Relaxed surfaces of GaO2H (Pmn21)

Miller indices refer to the conventional cell with roughly a = 3.0 Å, b = 4.3 Å, c = 4.9 Å. A slab's termination, or an adsorbate's site, needn't be the most stable one. Unless it was free, the lattice is the bulk crystal's, which may come from another functional.

A (100) slab (8 Ga, 8 H and 16 O atoms), relaxed in r2SCAN+rVV10:
32
Lattice="4.3269 0 0 0 4.886 0 0 0 24.2731" pbc="T T F"
H 1.429 2.691 6.625
O 2.098 3.403 6.826
O 0.145 1.547 6.854
Ga 1.045 0.022 7.22
Ga 3.465 2.371 8.253
H 3.07 0.063 8.535
O 2.279 0.722 8.506
O 4.286 4.088 8.51
O 0.065 1.656 9.87
H 1.373 2.512 9.859
O 2.17 3.138 9.884
Ga 0.991 4.846 10.025
Ga 3.369 2.41 11.314
O 2.191 0.674 11.431
O 4.295 4.109 11.448
H 3.005 0.061 11.452
O 0.032 1.666 12.825
H 1.322 2.504 12.822
O 2.136 3.117 12.843
Ga 0.958 4.853 12.959
Ga 3.336 2.403 14.248
H 2.954 0.069 14.414
O 2.157 0.695 14.389
O 4.262 4.099 14.404
H 1.257 2.506 15.739
O 0.041 1.645 15.763
O 2.048 3.165 15.767
Ga 0.862 4.814 16.02
Ga 3.281 2.465 17.053
O 2.229 0.96 17.447
O 4.182 3.99 17.419
H 2.898 0.248 17.648

A (100) slab (12 Ga, 12 H and 24 O atoms), relaxed in r2SCAN+rVV10 with the first 16 atoms held:
48
Lattice="4.3269 0 0 0 4.886 0 0 0 30.1778" pbc="T T F"
O 0.034 1.699 12.875
H 1.333 2.531 12.875
O 2.149 3.14 12.875
Ga 0.967 4.885 12.875
H 2.994 0.088 14.351
O 2.178 0.697 14.351
Ga 3.36 2.442 14.351
O 4.293 4.142 14.351
O 0.034 1.699 15.827
H 1.333 2.531 15.827
O 2.149 3.14 15.827
Ga 0.967 4.885 15.827
H 2.994 0.088 17.303
O 2.178 0.697 17.303
Ga 3.36 2.442 17.303
O 4.293 4.142 17.303
H 1.398 2.745 6.597
O 2.061 3.462 6.791
O 0.104 1.59 6.864
Ga 1.009 0.063 7.193
Ga 3.449 2.399 8.286
H 3.042 0.089 8.516
O 2.25 0.748 8.498
O 4.26 4.121 8.496
O 0.048 1.684 9.891
H 1.364 2.537 9.873
O 2.163 3.159 9.885
Ga 0.982 4.873 9.987
H 3.005 0.081 11.419
O 2.189 0.694 11.411
Ga 3.364 2.433 11.363
O 4.286 4.137 11.415
O 0.041 1.694 18.763
H 1.322 2.524 18.758
O 2.138 3.137 18.767
Ga 0.963 4.876 18.815
Ga 3.345 2.43 20.191
H 2.963 0.094 20.305
O 2.164 0.716 20.293
O 4.279 4.127 20.287
O 0.066 1.678 21.682
H 1.284 2.532 21.662
O 2.077 3.191 21.68
Ga 0.878 4.842 21.891
Ga 3.318 2.506 22.984
O 4.223 4.033 23.314
O 2.266 1.019 23.387
H 2.928 0.302 23.58
